Relaxed structures from a DFT study of interstitial H in amorphous InGaZnO4

They can include metastable forms and reference structures, such as a clean host or a free molecule. Learned potentials proposed many of the starting structures, and made any amorphous part.

A periodic cell (24 Ga, 1 H, 24 In, 96 O and 24 Zn atoms, charge -1), relaxed in r2SCAN:
169
Lattice="12.9211 0 0 0 12.9211 0 0 0 12.9211" pbc="T T T"
Ga 8.912 6.812 0.12
O 3.598 12.299 0.103
O 9.251 11.558 0.22
O 8.613 4.056 0.373
O 2.841 6.755 0.428
In 3.674 4.723 0.47
Ga 10.206 0.134 0.56
O 5.903 7.889 0.607
O 1.278 10.891 0.712
Ga 4.049 8.211 0.781
O 11.385 9.665 0.938
O 5.755 4.903 1.097
In 7.356 9.576 1.315
Ga 12.508 11 1.337
O 11.83 12.735 1.321
O 6.544 1.168 1.391
O 3.499 2.45 1.441
In 12.179 7.83 1.389
O 12.913 5.864 1.494
O 9.7 1.604 1.56
O 0.516 2.582 1.605
O 3.795 9.761 1.664
O 8.077 6.518 1.811
Ga 6.157 6.496 2.003
In 2.843 11.556 2.018
In 11.427 2.849 2.13
H 1.564 0.178 2.275
Zn 8.892 4.804 2.315
Ga 8.033 1.628 2.384
Ga 2.026 3.185 2.409
O 2.845 4.862 2.429
Zn 1.645 6.462 2.361
Zn 4.911 1.407 2.496
O 4.437 7.263 2.561
O 1.024 8.366 2.564
O 10.676 4.545 2.878
O 8.742 9.771 2.93
O 7.913 3.297 3.027
O 6.116 9.837 2.964
O 11.021 7.459 3.175
O 12.716 10.976 3.2
O 3.975 12.82 3.235
In 0.073 0.165 3.306
Zn 11.947 5.758 3.684
In 4.203 9.142 3.682
O 8.519 0.626 3.913
O 4.994 2.741 3.878
O 6.121 5.921 3.921
Ga 9.877 8.647 3.871
Ga 0.901 9.67 3.862
O 11.879 1.836 3.961
Zn 3.955 5.91 3.956
O 2.575 10.535 4.013
O 1.888 2.72 4.177
O 0.904 5.987 4.219
Ga 7.282 9.64 4.329
In 6.638 3.87 4.464
O 8.251 8.133 4.842
Zn 10.23 1.22 4.877
Ga 3.554 2.965 4.982
O 8.364 5.151 5.115
O 3.278 7.567 5.056
In 3.151 12.575 5.117
O 1.088 12.9 5.131
Ga 7.338 6.644 5.183
Ga 7.565 12.767 5.228
O 10.622 9.535 5.313
Ga 1.473 7.235 5.38
In 0.227 2.896 5.508
O 11.87 4.59 5.543
O 3.823 4.709 5.5
O 0.545 8.826 5.509
O 5.451 9.351 5.47
O 7.768 10.928 5.547
O 11.167 12.54 5.548
O 5.816 0.008 5.613
O 3.567 1.56 6.174
O 9.623 2.539 6.168
In 9.922 4.569 6.328
In 9.798 11.179 6.281
O 6.42 3.343 6.438
Zn 4.637 7.846 6.507
Ga 12.772 12.661 6.482
O 8.579 0.022 6.814
O 6.431 6.823 6.808
In 5.514 11.089 6.811
In 11.834 8.814 6.887
O 3.489 11.583 6.886
O 10.852 6.908 7.044
O 12.793 1.491 7.051
In 5.62 1.56 7.105
O 1.542 3.542 7.07
Zn 12.457 5.589 7.163
O 1.195 6.567 7.156
In 2.851 5.125 7.286
Zn 6.716 4.952 7.466
Ga 9.009 1.639 7.61
O 0.281 11.248 7.563
Zn 2.408 1.967 7.818
O 8.697 5.201 7.997
O 3.85 6.845 7.965
O 10.641 10.319 7.987
Zn 2.135 11.115 8.201
O 11.532 4.28 8.288
Ga 9.487 6.867 8.335
O 5.722 9.741 8.335
O 5.806 12.653 8.338
Zn 6.668 8.086 8.365
Zn 12.065 2.391 8.577
O 7.546 2.001 8.688
O 4.365 2.064 8.677
Zn 1.724 7.818 8.719
O 8.503 8.359 8.721
O 10.344 1.455 8.83
O 12.741 8.533 8.929
O 2.817 9.38 8.854
O 2.174 0.459 9.038
O 3.127 4.378 9.277
O 6.093 4.805 9.264
Zn 9.343 9.955 9.415
Zn 7.317 0.159 9.453
In 12.307 10.629 9.453
In 4.212 0.18 9.675
Zn 7.837 3.785 9.712
Ga 4.44 9.528 9.679
In 4.359 6.217 9.911
O 10.354 6.536 9.911
Ga 10.96 4.795 9.953
O 8.892 11.896 9.976
O 0.318 2.423 10.145
Ga 10.233 0.31 10.227
In 4.878 3.337 10.242
O 5.499 8 10.208
O 11.929 12.597 10.187
Ga 0.758 0.42 10.299
O 2.161 6.616 10.336
O 1.212 11.318 10.283
In 1.405 4.337 10.436
O 9.604 3.747 10.573
O 4.186 11.177 10.571
O 10.805 9.629 10.745
In 11.767 7.696 10.829
O 12.489 5.265 10.947
O 6.569 0 11.281
O 4.423 1.576 11.365
O 6.773 3.157 11.449
O 4.664 4.992 11.582
Zn 6.714 7.999 11.738
O 7.623 6.199 11.831
Zn 7.935 11.645 11.78
O 9.863 1.127 11.868
Ga 1.983 7.549 11.906
O 3.277 8.911 11.929
In 2.359 10.812 11.886
O 1.076 0.726 12.097
O 0.292 8.09 12.222
Ga 9.691 2.993 12.262
O 2.075 3.59 12.276
Zn 5.235 11.653 12.263
Zn 6.322 1.53 12.42
Zn 0.243 2.464 12.488
Zn 10.055 9.855 12.54
O 6.598 10.389 12.467
Ga 6.926 4.649 12.574
In 2.886 1.408 12.717
O 8.536 8.621 12.708
O 10.733 6.793 12.796
O 11.428 3.317 12.893
Zn 11.98 5.218 12.913

A periodic cell (24 Ga, 1 H, 24 In, 96 O and 24 Zn atoms, charge -1), relaxed in HSE06:
169
Lattice="12.9211 0 0 0 12.9211 0 0 0 12.9211" pbc="T T T"
Ga 8.912 6.834 0.132
O 3.596 12.298 0.105
O 9.288 11.576 0.205
O 8.615 4.004 0.382
O 2.84 6.762 0.425
In 3.657 4.74 0.455
Ga 10.231 0.143 0.567
O 5.894 7.89 0.604
O 1.295 10.909 0.719
Ga 4.042 8.213 0.788
O 11.419 9.672 0.915
O 5.738 4.914 1.063
In 7.333 9.569 1.319
Ga 12.526 11.007 1.339
O 11.852 12.739 1.32
O 6.546 1.175 1.401
O 3.489 2.437 1.441
In 12.173 7.838 1.388
O 12.888 5.88 1.5
O 9.713 1.587 1.589
O 0.511 2.6 1.631
O 3.795 9.752 1.682
O 8.063 6.491 1.799
Ga 6.148 6.486 1.997
In 2.858 11.546 2.021
In 11.425 2.845 2.142
H 1.577 0.195 2.278
Zn 8.885 4.78 2.32
Ga 8.037 1.621 2.393
Ga 2.037 3.181 2.414
O 2.838 4.861 2.41
Zn 1.623 6.458 2.361
Zn 4.907 1.411 2.509
O 4.447 7.261 2.563
O 1.004 8.37 2.565
O 10.67 4.528 2.885
O 8.728 9.759 2.918
O 7.889 3.286 3.036
O 6.111 9.82 2.97
O 11 7.47 3.153
O 12.725 10.987 3.2
O 3.968 12.814 3.243
In 0.092 0.168 3.299
Zn 11.931 5.772 3.662
In 4.205 9.139 3.687
O 8.512 0.626 3.926
O 4.975 2.751 3.889
O 6.122 5.901 3.917
Ga 9.864 8.648 3.867
Ga 0.902 9.675 3.858
O 11.888 1.821 3.957
Zn 3.954 5.9 3.953
O 2.576 10.525 4.004
O 1.885 2.732 4.182
O 0.886 6 4.221
Ga 7.279 9.638 4.327
In 6.625 3.858 4.472
O 8.234 8.119 4.817
Zn 10.239 1.204 4.877
Ga 3.541 2.969 5.001
O 3.271 7.567 5.042
O 8.35 5.134 5.13
In 3.138 12.579 5.11
O 1.088 12.89 5.125
Ga 7.334 6.63 5.177
Ga 7.58 12.757 5.245
O 10.611 9.52 5.313
Ga 1.468 7.241 5.376
In 0.223 2.903 5.502
O 11.849 4.577 5.547
O 3.803 4.713 5.51
O 0.54 8.831 5.506
O 5.445 9.362 5.473
O 7.792 10.922 5.53
O 5.84 0.002 5.642
O 11.165 12.522 5.551
O 3.576 1.551 6.174
O 9.621 2.518 6.178
In 9.909 4.537 6.321
In 9.806 11.166 6.273
O 6.407 3.337 6.44
Zn 4.633 7.83 6.491
Ga 12.77 12.666 6.471
O 6.434 6.825 6.801
In 5.494 11.093 6.812
O 8.596 12.919 6.824
In 11.837 8.824 6.882
O 3.485 11.574 6.854
O 12.768 1.497 7.018
O 1.557 3.524 7.041
O 10.871 6.937 7.047
In 5.613 1.56 7.111
Zn 12.435 5.603 7.148
O 1.191 6.567 7.146
In 2.826 5.126 7.285
Zn 6.729 4.949 7.473
Ga 9.021 1.613 7.619
O 0.286 11.275 7.572
Zn 2.424 1.965 7.826
O 8.72 5.214 7.977
O 3.848 6.828 7.954
O 10.653 10.322 7.975
Zn 2.14 11.124 8.19
O 11.539 4.282 8.29
Ga 9.508 6.869 8.329
O 5.733 9.752 8.33
O 5.784 12.657 8.347
Zn 6.688 8.102 8.351
Zn 12.067 2.39 8.561
O 7.558 1.986 8.686
O 4.374 2.07 8.686
Zn 1.722 7.83 8.72
O 8.52 8.352 8.727
O 10.343 1.462 8.85
O 2.829 9.39 8.843
O 12.743 8.558 8.926
O 2.193 0.442 9.043
O 3.095 4.375 9.264
O 6.09 4.795 9.266
Zn 9.362 9.961 9.408
In 12.318 10.642 9.447
Zn 7.308 0.145 9.451
In 4.215 0.194 9.689
Zn 7.825 3.752 9.732
Ga 4.449 9.54 9.665
Ga 10.971 4.797 9.948
In 4.337 6.223 9.894
O 10.395 6.543 9.895
O 8.896 11.906 9.986
O 0.349 2.405 10.102
Ga 10.244 0.307 10.235
In 4.861 3.353 10.243
O 5.485 8.001 10.201
O 11.938 12.601 10.174
Ga 0.766 0.426 10.299
O 2.168 6.637 10.328
O 1.206 11.322 10.308
In 1.403 4.305 10.441
O 9.606 3.768 10.581
O 4.189 11.181 10.567
O 10.814 9.642 10.744
In 11.765 7.726 10.82
O 12.501 5.226 10.948
O 6.568 0.017 11.287
O 4.409 1.586 11.361
O 6.745 3.174 11.458
O 4.594 4.998 11.551
Zn 6.697 7.95 11.738
O 7.638 6.185 11.849
Zn 7.939 11.677 11.806
O 9.891 1.135 11.876
Ga 1.985 7.552 11.902
In 2.362 10.82 11.891
O 3.258 8.925 11.952
O 1.089 0.749 12.091
O 0.285 8.054 12.212
Ga 9.72 2.995 12.254
O 2.066 3.591 12.285
Zn 5.236 11.663 12.253
Zn 6.319 1.542 12.427
Zn 0.262 2.469 12.535
O 6.612 10.431 12.51
Ga 6.961 4.635 12.599
Zn 10.056 9.856 12.551
In 2.895 1.4 12.721
O 8.524 8.63 12.719
O 10.724 6.805 12.791
O 11.437 3.32 12.911
Zn 11.978 5.235 12.903

A periodic cell (24 Ga, 24 In, 96 O and 24 Zn atoms), relaxed in r2SCAN:
168
Lattice="12.9211 0 0 0 12.9211 0 0 0 12.9211" pbc="T T T"
Ga 8.929 6.82 0.107
O 3.645 12.31 0.087
O 9.276 11.55 0.206
O 8.613 4.023 0.361
In 3.685 4.71 0.446
O 2.868 6.746 0.387
Ga 10.198 0.134 0.572
O 5.937 7.885 0.592
Ga 4.08 8.178 0.745
O 1.324 11.076 0.72
O 11.446 9.677 0.878
O 5.771 4.895 1.077
In 7.358 9.583 1.293
Ga 12.552 11.002 1.31
O 6.522 1.184 1.379
O 3.512 2.498 1.374
O 0.03 5.871 1.448
In 12.202 7.827 1.366
O 11.774 12.7 1.479
O 9.704 1.608 1.555
O 0.551 2.494 1.58
O 3.83 9.716 1.644
O 8.102 6.51 1.797
Ga 6.186 6.478 1.985
In 2.944 11.504 1.981
In 11.473 2.842 2.099
Zn 8.921 4.794 2.285
Zn 1.666 6.452 2.339
Zn 4.882 1.465 2.446
Ga 8.021 1.655 2.351
Ga 2.026 3.176 2.382
O 2.854 4.855 2.408
O 4.463 7.244 2.535
O 1.082 8.368 2.505
O 10.722 4.562 2.8
O 8.755 9.78 2.905
O 6.123 9.914 2.945
O 7.949 3.305 3.043
O 3.624 0.128 3.133
O 11.054 7.483 3.161
O 12.762 10.878 3.166
In 12.349 12.831 3.621
Zn 11.949 5.764 3.676
In 4.244 9.101 3.662
Ga 9.887 8.654 3.849
Ga 0.982 9.616 3.849
O 8.492 0.638 3.883
O 5.006 2.732 3.878
Zn 3.968 5.895 3.932
O 6.137 5.921 3.907
O 11.764 1.89 3.983
O 2.628 10.541 3.979
O 1.874 2.761 4.159
O 0.909 5.997 4.192
Ga 7.294 9.655 4.302
In 6.651 3.877 4.462
O 8.262 8.147 4.816
Zn 10.079 1.368 4.898
Ga 3.543 2.973 4.954
O 3.289 7.561 5.032
O 0.97 12.888 5.041
O 8.366 5.166 5.131
In 3.039 12.602 5.078
Ga 7.344 6.66 5.17
Ga 7.537 12.769 5.196
O 10.643 9.574 5.275
Ga 1.488 7.216 5.374
O 5.468 9.339 5.439
In 0.215 2.92 5.471
O 11.864 4.618 5.525
O 3.834 4.708 5.487
O 0.571 8.82 5.495
O 7.77 10.941 5.528
O 11.163 12.567 5.451
O 5.777 12.912 5.541
O 3.522 1.555 6.137
O 9.577 2.622 6.228
In 9.779 11.19 6.261
O 6.419 3.331 6.429
In 9.93 4.641 6.359
Zn 4.645 7.839 6.493
Ga 12.773 12.697 6.522
O 8.614 0.074 6.736
O 6.434 6.831 6.794
In 5.462 11.088 6.764
O 3.44 11.597 6.828
In 11.831 8.819 6.859
O 12.746 1.521 7.021
In 5.581 1.552 7.046
O 10.835 6.915 7.036
O 1.519 3.558 7.052
O 1.202 6.565 7.144
Zn 12.472 5.591 7.155
In 2.86 5.123 7.271
Zn 6.719 4.954 7.445
O 0.274 11.264 7.547
Ga 8.976 1.667 7.636
Zn 2.402 2.004 7.813
O 8.683 5.229 8.024
O 3.845 6.853 7.951
O 10.643 10.347 7.953
Zn 2.131 11.123 8.194
O 11.517 4.302 8.274
Ga 9.476 6.895 8.345
Zn 6.666 8.103 8.345
O 5.686 9.739 8.285
O 5.8 12.658 8.286
O 4.348 2.07 8.632
Zn 12.043 2.416 8.571
O 7.523 2.005 8.709
Zn 1.734 7.823 8.694
O 8.497 8.392 8.708
O 10.341 1.446 8.814
O 2.808 9.395 8.843
O 12.742 8.544 8.891
O 2.154 0.458 8.991
O 6.086 4.815 9.241
O 3.127 4.374 9.252
Zn 7.29 0.164 9.445
Zn 9.349 9.978 9.393
In 12.312 10.626 9.444
In 4.194 0.185 9.62
Zn 7.839 3.814 9.706
Ga 4.438 9.529 9.658
Ga 10.952 4.817 9.943
In 4.371 6.218 9.892
O 10.351 6.559 9.913
O 8.89 11.905 9.952
O 0.319 2.427 10.115
Ga 10.237 0.307 10.216
In 4.885 3.336 10.206
O 5.506 8.011 10.19
O 11.934 12.596 10.163
Ga 0.753 0.432 10.273
O 2.167 6.623 10.311
O 1.217 11.324 10.272
In 1.406 4.356 10.409
O 4.195 11.193 10.536
O 9.614 3.745 10.56
O 10.813 9.633 10.717
In 11.788 7.702 10.812
O 12.492 5.285 10.922
O 6.602 0.004 11.281
O 4.432 1.563 11.313
O 6.772 3.163 11.426
O 4.664 4.984 11.556
Zn 6.737 8.003 11.713
O 7.645 6.198 11.817
Zn 7.962 11.631 11.758
O 9.908 1.118 11.87
Ga 1.998 7.556 11.88
O 3.283 8.931 11.916
In 2.384 10.834 11.86
O 1.086 0.725 12.07
Ga 9.712 2.988 12.246
O 2.067 3.59 12.24
O 0.317 8.128 12.195
Zn 5.268 11.665 12.207
Zn 6.328 1.541 12.396
O 6.614 10.38 12.43
Zn 0.267 2.477 12.454
Zn 10.074 9.847 12.517
Ga 6.942 4.647 12.555
In 2.901 1.419 12.669
O 8.556 8.627 12.699
O 10.753 6.806 12.786
O 11.451 3.317 12.872
Zn 11.985 5.22 12.894

A periodic cell (24 Ga, 1 H, 24 In, 96 O and 24 Zn atoms, charge +1), relaxed in r2SCAN:
169
Lattice="12.9211 0 0 0 12.9211 0 0 0 12.9211" pbc="T T T"
Zn 11.986 5.204 0.057
O 3.719 12.24 0.053
Ga 8.909 6.703 0.225
O 9.082 11.515 0.233
O 8.361 3.786 0.266
O 8.901 8.67 0.427
In 3.714 4.686 0.468
O 2.861 6.739 0.48
Ga 9.989 0.129 0.599
O 5.976 7.948 0.707
Ga 4.09 8.154 0.849
O 1.28 11.238 0.862
O 11.472 9.74 1.023
O 6.483 1.536 1.148
O 5.803 4.886 1.105
O 3.501 2.455 1.33
H 9.393 8.71 1.272
In 7.272 9.839 1.316
O 9.619 1.714 1.428
O 0.558 2.592 1.426
In 12.14 7.829 1.468
Ga 12.532 11.117 1.526
Ga 7.942 2.547 1.613
O 0.001 5.878 1.562
O 11.486 12.674 1.601
O 3.683 9.683 1.71
O 8.129 6.41 1.887
In 11.497 2.706 2.019
In 2.973 11.574 2.021
Ga 6.231 6.449 2.05
Ga 2.028 3.163 2.316
Zn 1.696 6.512 2.324
Zn 4.945 1.5 2.378
O 2.854 4.847 2.403
O 4.513 7.265 2.613
O 0.936 8.428 2.625
O 10.822 4.432 2.897
O 8.712 9.945 2.942
O 6.038 10.19 2.912
O 3.762 0.137 3.141
Zn 9.442 5.71 3.142
O 10.682 7.401 3.073
O 8.14 3.006 3.344
O 12.556 10.981 3.383
Zn 12.284 5.359 3.69
In 4.155 9.175 3.707
O 4.996 2.807 3.772
In 11.29 12.614 3.841
O 11.571 1.789 3.932
Zn 3.934 5.932 3.948
O 6.201 5.888 3.947
Ga 9.782 8.746 3.902
O 9.157 0.227 4.042
Ga 0.839 9.707 3.952
O 2.496 10.626 4.009
O 1.889 2.737 4.084
O 1.046 6.042 4.205
Zn 9.611 2.175 4.347
Ga 7.189 9.76 4.284
In 6.646 3.871 4.398
O 8.115 8.193 4.665
Ga 3.547 2.988 4.884
O 8.669 5.348 4.977
In 2.915 12.714 5.011
O 0.893 0.226 5.135
O 3.301 7.651 5.096
Ga 7.394 6.662 5.208
Ga 7.851 12.768 5.224
O 5.485 9.405 5.329
O 10.581 9.531 5.345
In 0.217 2.417 5.355
O 3.865 4.714 5.434
Ga 1.518 7.245 5.449
O 6.089 0.171 5.478
O 12.024 4.319 5.51
O 0.528 8.806 5.595
O 7.74 10.904 5.652
O 11.24 12.383 5.896
O 3.56 1.58 6.084
O 9.521 2.736 6.183
O 6.399 3.443 6.369
In 10.109 4.729 6.46
In 9.76 11.101 6.496
Zn 4.673 7.987 6.559
In 5.61 11.181 6.63
O 3.553 11.612 6.646
Ga 12.878 12.631 6.662
O 6.486 6.873 6.795
In 11.739 8.581 6.885
In 5.661 1.6 6.998
O 1.577 3.569 6.979
O 10.542 6.864 6.989
O 8.612 12.887 6.981
Zn 0.072 4.902 7.095
O 1.249 6.46 7.154
O 0.028 1.456 7.273
In 3.015 5.088 7.259
Zn 6.667 4.997 7.44
Ga 9.07 1.666 7.552
O 0.428 11.157 7.612
Zn 2.263 10.749 7.694
Zn 2.323 1.939 7.775
O 3.889 6.853 7.945
O 5.438 9.593 8.018
O 8.616 5.146 8.06
O 10.706 10.129 8.051
O 5.785 12.607 8.231
O 11.54 4.299 8.266
Ga 9.357 6.832 8.43
Zn 6.638 8.132 8.375
O 4.343 2.048 8.545
O 7.526 1.995 8.571
Zn 12.075 2.387 8.694
Zn 1.664 7.676 8.72
O 2.691 9.291 8.819
O 10.323 1.533 8.864
O 8.422 8.356 8.868
O 12.707 8.379 8.944
O 2.135 0.479 9.089
O 6.012 4.881 9.208
Zn 7.357 0.121 9.265
O 3.152 4.414 9.279
In 12.406 10.469 9.429
In 4.17 0.143 9.528
Ga 4.348 9.517 9.54
Zn 9.398 9.878 9.484
Zn 7.889 3.764 9.573
In 4.385 6.225 9.888
O 10.314 6.527 9.945
O 8.946 11.849 9.883
Ga 11.02 4.813 9.961
O 11.961 12.533 9.966
In 4.857 3.328 10.11
Ga 10.281 0.264 10.152
O 5.443 8.067 10.157
Ga 0.81 0.11 10.326
O 0.212 2.748 10.265
O 2.206 6.627 10.401
In 1.427 4.479 10.46
O 4.153 11.13 10.455
O 1.119 11.165 10.541
O 9.625 3.79 10.565
O 10.837 9.584 10.81
In 11.788 7.616 10.885
O 12.488 5.425 10.994
O 6.594 12.837 11.145
O 4.412 1.532 11.222
O 6.741 3.183 11.223
O 4.82 5.039 11.608
Zn 7.976 11.575 11.598
O 9.906 1.034 11.819
Zn 6.5 8.049 11.762
O 7.593 6.339 11.91
O 1.061 0.747 12.024
Ga 1.983 7.558 11.974
O 3.302 8.895 12.017
In 2.391 10.766 12.035
Zn 5.297 11.551 12.022
Zn 6.256 1.519 12.158
Ga 9.704 2.929 12.176
O 2.206 3.635 12.201
O 6.696 10.174 12.228
Zn 0.23 2.524 12.293
O 0.297 8.103 12.304
Ga 6.722 4.712 12.362
Zn 10.25 10.045 12.549
In 2.894 1.416 12.6
O 11.388 3.344 12.854
O 10.713 6.741 12.86

A periodic cell (24 Ga, 1 H, 24 In, 96 O and 24 Zn atoms, charge +1), relaxed in HSE06:
169
Lattice="12.9211 0 0 0 12.9211 0 0 0 12.9211" pbc="T T T"
Zn 11.97 5.227 0.052
O 3.703 12.23 0.05
Ga 8.898 6.726 0.231
O 9.136 11.535 0.197
O 8.349 3.753 0.258
O 8.889 8.684 0.437
In 3.706 4.697 0.458
O 2.863 6.743 0.481
Ga 10.021 0.142 0.589
O 5.961 7.946 0.711
Ga 4.081 8.152 0.87
O 1.284 11.246 0.873
O 11.494 9.74 1.015
O 5.784 4.892 1.088
O 6.484 1.532 1.153
O 3.481 2.429 1.325
H 9.376 8.737 1.279
In 7.235 9.803 1.331
O 9.634 1.708 1.443
O 0.546 2.602 1.425
In 12.125 7.834 1.477
Ga 12.538 11.116 1.538
Ga 7.952 2.526 1.617
O 12.899 5.894 1.566
O 11.498 12.671 1.606
O 3.672 9.669 1.741
O 8.116 6.4 1.88
In 11.496 2.721 2.021
In 2.974 11.558 2.026
Ga 6.224 6.432 2.054
Ga 2.025 3.153 2.307
Zn 1.674 6.508 2.316
Zn 4.934 1.493 2.378
O 2.842 4.838 2.381
O 4.524 7.257 2.628
O 0.909 8.43 2.633
O 10.827 4.432 2.904
O 8.684 9.943 2.934
O 6.021 10.175 2.921
O 3.765 0.107 3.145
Zn 9.447 5.718 3.14
O 10.654 7.423 3.053
O 8.125 2.998 3.347
O 12.549 10.989 3.39
Zn 12.292 5.35 3.703
In 4.146 9.174 3.726
O 4.971 2.803 3.772
In 11.284 12.627 3.825
O 11.578 1.791 3.925
Zn 3.918 5.92 3.947
O 6.214 5.853 3.944
Ga 9.75 8.749 3.895
Ga 0.826 9.708 3.955
O 2.484 10.616 4.011
O 9.163 0.23 4.055
O 1.878 2.746 4.079
O 1.053 6.05 4.206
Ga 7.17 9.764 4.292
Zn 9.611 2.18 4.354
In 6.622 3.843 4.391
O 8.082 8.186 4.637
Ga 3.53 2.987 4.89
O 8.699 5.364 4.986
In 2.922 12.716 5.008
O 0.917 0.239 5.147
O 3.296 7.656 5.095
Ga 7.4 6.646 5.197
Ga 7.864 12.762 5.236
In 0.216 2.412 5.348
O 5.472 9.422 5.339
O 10.551 9.503 5.35
O 3.847 4.71 5.441
O 6.111 0.175 5.507
O 12.026 4.309 5.513
Ga 1.516 7.25 5.453
O 0.51 8.798 5.596
O 7.745 10.903 5.65
O 11.263 12.347 5.863
O 3.568 1.579 6.083
O 9.528 2.735 6.194
O 6.395 3.439 6.361
In 10.113 4.723 6.467
In 9.775 11.095 6.478
Zn 4.679 7.974 6.551
In 5.608 11.191 6.636
O 3.561 11.607 6.622
Ga 12.88 12.639 6.651
O 6.498 6.872 6.782
In 11.723 8.573 6.879
In 5.663 1.605 7.005
O 1.588 3.565 6.982
O 10.558 6.855 7.002
O 8.647 12.873 6.975
Zn 0.08 4.893 7.089
O 1.261 6.457 7.152
O 0.006 1.463 7.252
In 3.011 5.087 7.264
Zn 6.674 4.995 7.439
Ga 9.09 1.651 7.555
O 0.44 11.192 7.63
Zn 2.264 10.743 7.666
Zn 2.341 1.94 7.776
O 3.913 6.829 7.937
O 5.474 9.61 8.024
O 10.714 10.132 8.034
O 8.623 5.147 8.059
O 5.775 12.614 8.236
O 11.543 4.306 8.264
Ga 9.371 6.822 8.437
Zn 6.659 8.14 8.36
O 7.546 1.982 8.564
O 4.356 2.05 8.552
Zn 12.081 2.391 8.693
Zn 1.661 7.683 8.725
O 2.721 9.281 8.774
O 10.336 1.517 8.87
O 8.44 8.346 8.867
O 12.708 8.391 8.934
O 2.145 0.487 9.105
O 6.004 4.872 9.202
Zn 7.352 0.116 9.272
O 3.144 4.418 9.283
In 12.409 10.467 9.417
In 4.175 0.154 9.536
Ga 4.361 9.528 9.518
Zn 9.413 9.881 9.474
Zn 7.898 3.751 9.574
In 4.391 6.224 9.878
O 10.338 6.524 9.941
O 8.945 11.854 9.899
Ga 11.045 4.812 9.963
O 11.968 12.517 9.98
In 4.849 3.337 10.11
Ga 10.29 0.256 10.161
O 5.429 8.07 10.155
Ga 0.821 0.073 10.324
O 0.192 2.809 10.269
O 2.22 6.638 10.404
O 4.151 11.132 10.44
In 1.438 4.495 10.478
O 1.12 11.14 10.549
O 9.64 3.797 10.563
O 10.849 9.579 10.801
In 11.793 7.623 10.879
O 12.5 5.443 10.996
O 4.402 1.541 11.22
O 6.725 3.194 11.219
O 6.584 12.844 11.153
O 4.809 5.044 11.599
Zn 7.968 11.599 11.626
O 9.934 1.053 11.819
Zn 6.48 8.049 11.764
O 7.585 6.342 11.923
O 1.07 0.761 11.998
Ga 1.985 7.564 11.977
In 2.382 10.769 12.048
Zn 5.286 11.547 12.012
O 3.284 8.91 12.05
Zn 6.25 1.532 12.161
Ga 9.713 2.94 12.17
O 2.215 3.644 12.205
Zn 0.22 2.528 12.283
O 0.294 8.083 12.295
O 6.693 10.19 12.262
Ga 6.717 4.713 12.361
Zn 10.269 10.041 12.548
In 2.891 1.414 12.592
O 11.382 3.36 12.865
O 10.696 6.757 12.859
